Relaxed structures: Fm-3m LaTe(100) on Im-3m Ta(100)

1 cell of LaTe(100) on 2 of Ta(100), with [01-1] along [01-1]; the film is strained by +1.9% and +1.9% in the plane and −0.3% along its normal. The learned potential PET-MAD placed the film on the substrate, for up to three pairs of terminations. DFT then relaxed up to 6 Å on each side of the interface, with the rest of the substrate held and the rest of the film rigid, and the same atoms of each slab alone.

The interface (4 La, 14 Ta and 4 Te atoms), relaxed in r2SCAN+rVV10:
22
Lattice="3.294 3.294 0 -3.294 3.294 0 0 0 35.84" pbc="T T F"
Ta -0.006 3.293 7.093
Ta 3.288 3.293 7.093
Ta 1.643 1.644 8.533
Ta 1.643 4.938 8.533
Ta -0.002 3.292 10.199
Ta 3.292 3.292 10.199
Ta -1.647 1.647 11.877
Ta 1.647 1.647 11.877
Ta 0 0.003 13.539
Ta 0.001 3.297 13.54
Ta 1.647 1.651 15.121
Ta -1.646 1.651 15.234
Ta 0.001 0.001 16.737
Ta -0.001 3.303 16.737
Te 1.644 1.654 18.685
La -1.649 1.653 19.16
La 1.635 1.666 22.213
Te -1.659 1.666 22.366
Te 1.635 1.665 25.42
La -1.66 1.665 25.557
La 1.63 1.663 28.482
Te -1.661 1.663 28.869

The strained slab of Fm-3m LaTe(100) alone (4 La and 4 Te atoms), relaxed in r2SCAN+rVV10:
8
Lattice="3.294 3.294 0 -3.294 3.294 0 0 0 23.04" pbc="T T F"
Te 1.622 1.661 6.518
La 1.622 4.955 6.934
La 1.624 1.665 9.843
Te 1.624 4.959 10.004
Te 1.626 1.671 13.061
La -1.669 1.671 13.198
La 1.621 1.669 16.123
Te -1.669 1.669 16.509
